Relaxed structures: K0.5Ag0.5NbO3/KNbO3 on KTa0.5Sb0.5O3(001)

Each layer is strained to the substrate's lattice, and an alloy is one ordered cell. In a superlattice, the layers' middles were held while the interfaces relaxed.

Bulk KNbO3, strained in its (001) plane, started from a⁻a⁻c⁻ tilts (KNbO3), relaxed in r2SCAN:
{"group": "P4/mmm", "cell": {"a": 3.977, "c": 4.003}, "sites": [["K", "1d", 0.5, 0.5, 0.5], ["Nb", "1a", 0, 0, 0], ["O", "1b", 0, 0, 0.5], ["O", "2f", 0, 0.5, 0]]}

A superlattice of the two layers (6 Ag, 18 K, 24 Nb and 72 O atoms), relaxed in r2SCAN:
120
Lattice="5.625 0 0 0 5.625 0 0 0 47.9056" pbc="T T T"
Nb 0 0 -0.003
Nb 2.812 2.812 -0.003
K 2.813 0 1.984
O 5.624 0.001 1.985
Ag 0 2.813 1.99
O 2.814 2.812 1.985
Nb 0 0 3.976
O 1.408 1.405 3.975
O 4.219 1.407 3.977
Nb 2.813 2.813 3.976
O 1.406 4.219 3.974
O 4.218 4.22 3.975
K 2.813 0 5.966
Ag 0.001 2.812 5.967
O 2.811 2.813 5.966
O 0.001 5.624 5.966
Nb 0 0 7.957
O 1.407 1.405 7.957
O 4.22 1.407 7.956
Nb 2.812 2.812 7.957
O 1.405 4.218 7.959
O 4.218 4.22 7.957
K 2.813 -0.001 9.947
O 5.624 0.001 9.947
Ag 0 2.814 9.947
O 2.814 2.811 9.947
Nb 0 0 11.936
O 1.407 1.405 11.936
O 4.22 1.407 11.938
Nb 2.812 2.812 11.936
O 1.405 4.218 11.934
O 4.218 4.22 11.936
K 2.812 0.001 13.926
Ag 0 2.811 13.926
O 2.811 2.814 13.926
O 0.001 5.624 13.926
Nb 0 0 15.918
O 1.407 1.406 15.918
O 4.219 1.407 15.916
Nb 2.812 2.813 15.918
O 1.405 4.219 15.919
O 4.217 4.22 15.917
K 2.812 0.001 17.909
O 5.623 0.002 17.909
O 2.813 2.812 17.909
Ag 5.624 2.813 17.909
Nb 0 0 19.901
O 1.408 1.405 19.899
O 4.219 1.407 19.9
Nb 2.813 2.813 19.901
O 1.406 4.219 19.898
O 4.218 4.22 19.899
O 0.001 0 21.892
K 2.813 0 21.891
Ag 0.001 2.812 21.879
O 2.812 2.813 21.892
Nb 0 0 23.885
O 1.407 1.406 23.889
O 4.218 1.406 23.888
Nb 2.812 2.812 23.885
O 1.407 4.219 23.889
O 4.218 4.219 23.889
K 2.812 0 25.89
O 5.624 0 25.888
K 0 2.812 25.882
O 2.812 2.812 25.888
Nb 0 0 27.89
O 1.406 1.406 27.89
O 4.219 1.406 27.889
Nb 2.812 2.812 27.89
O 1.405 4.218 27.89
O 4.219 4.218 27.889
K 2.813 0 29.891
K 0 2.812 29.891
O 2.812 2.812 29.891
O 0 5.624 29.891
Nb 0 0 31.892
O 1.406 1.406 31.892
O 4.219 1.406 31.892
Nb 2.812 2.812 31.892
O 1.406 4.219 31.892
O 4.219 4.219 31.892
O 0 0 33.893
K 2.813 0 33.893
K 0 2.812 33.893
O 2.812 2.812 33.893
Nb 0 0 35.895
O 1.406 1.406 35.895
O 4.219 1.406 35.895
Nb 2.812 2.812 35.895
O 1.406 4.219 35.895
O 4.219 4.219 35.895
O 0 0 37.897
K 2.812 0 37.897
K 0 2.813 37.897
O 2.813 2.813 37.897
Nb 0 0 39.897
O 1.406 1.406 39.897
O 4.219 1.406 39.897
Nb 2.812 2.813 39.897
O 1.406 4.219 39.897
O 4.219 4.219 39.897
K 2.812 0 41.898
O 5.624 0 41.897
K 0 2.813 41.898
O 2.812 2.813 41.897
Nb 0 0 43.899
O 1.405 1.407 43.898
O 4.219 1.407 43.898
Nb 2.812 2.813 43.899
O 1.405 4.218 43.898
O 4.219 4.218 43.898
O 0 -0.001 45.899
K 2.812 0 45.898
O 2.812 2.813 45.899
K 5.624 2.812 45.906
O 1.407 1.405 47.899
O 4.218 1.406 47.899
O 1.406 4.218 47.9
O 4.218 4.219 47.899
